Relaxed crystal structures

LaSi (Cmcm), relaxed in r2SCAN+rVV10:
{"group": "Cmcm", "cell": {"a": 4.544, "b": 11.33, "c": 3.987}, "sites": [["La", "4c", 0, 0.143, 0.25], ["Si", "4c", 0, 0.434, 0.25]]}

AcSi (Cmcm), relaxed in r2SCAN+rVV10:
{"group": "Cmcm", "cell": {"a": 4.748, "b": 11.664, "c": 4.097}, "sites": [["Ac", "4c", 0, 0.1421, 0.25], ["Si", "4c", 0, 0.4355, 0.25]]}

AcSi (Cmcm), relaxed in r2SCAN+rVV10:
{"group": "Cmcm", "cell": {"a": 4.797, "b": 13.977, "c": 6.789}, "sites": [["Ac", "4c", 0, 0.0515, 0.25], ["Ac", "4c", 0, 0.7759, 0.25], ["Si", "8f", 0, 0.4119, 0.0656]]}

LaSi (I41/amd), relaxed in r2SCAN+rVV10:
{"group": "I4_1/amd", "origin": 2, "cell": {"a": 4.226, "c": 23.046}, "sites": [["La", "8e", 0, 0.25, 0.1777], ["Si", "8e", 0, 0.25, 0.0307]]}

PdSi (Pnma), relaxed in r2SCAN+rVV10:
{"group": "Pnma", "cell": {"a": 5.567, "b": 3.441, "c": 6.116}, "sites": [["Pd", "4c", 0.0035, 0.25, 0.1906], ["Si", "4c", 0.1757, 0.25, 0.5725]]}

ThSi (Fm-3m), relaxed in PBEsol:
{"group": "Fm-3m", "cell": {"a": 5.967}, "sites": [["Th", "4a", 0, 0, 0], ["Si", "4b", 0.5, 0.5, 0.5]]}

ThSi (Cmcm), relaxed in r2SCAN+rVV10:
{"group": "Cmcm", "cell": {"a": 4.31, "b": 10.905, "c": 4.121}, "sites": [["Th", "4c", 0, 0.141, 0.25], ["Si", "4c", 0, 0.4263, 0.25]]}

YSi (I41/amd), relaxed in r2SCAN+rVV10:
{"group": "I4_1/amd", "origin": 2, "cell": {"a": 4.03, "c": 21.264}, "sites": [["Y", "8e", 0, 0.25, 0.1789], ["Si", "8e", 0, 0.25, 0.0367]]}

ThSi (Pnma), relaxed in r2SCAN+rVV10:
{"group": "Pnma", "cell": {"a": 7.974, "b": 4.11, "c": 5.9}, "sites": [["Th", "4c", 0.1797, 0.25, 0.1229], ["Si", "4c", 0.0378, 0.25, 0.6257]]}

ThSi (I41/amd), relaxed in r2SCAN+rVV10:
{"group": "I4_1/amd", "origin": 2, "cell": {"a": 4.209, "c": 21.95}, "sites": [["Th", "8e", 0, 0.25, 0.1795], ["Si", "8e", 0, 0.25, 0.0378]]}

ThSi (Cmcm), relaxed in r2SCAN+rVV10:
{"group": "Cmcm", "cell": {"a": 4.384, "b": 13.326, "c": 6.555}, "sites": [["Th", "4c", 0, 0.0515, 0.25], ["Th", "4c", 0, 0.7754, 0.25], ["Si", "8f", 0, 0.4057, 0.0597]]}
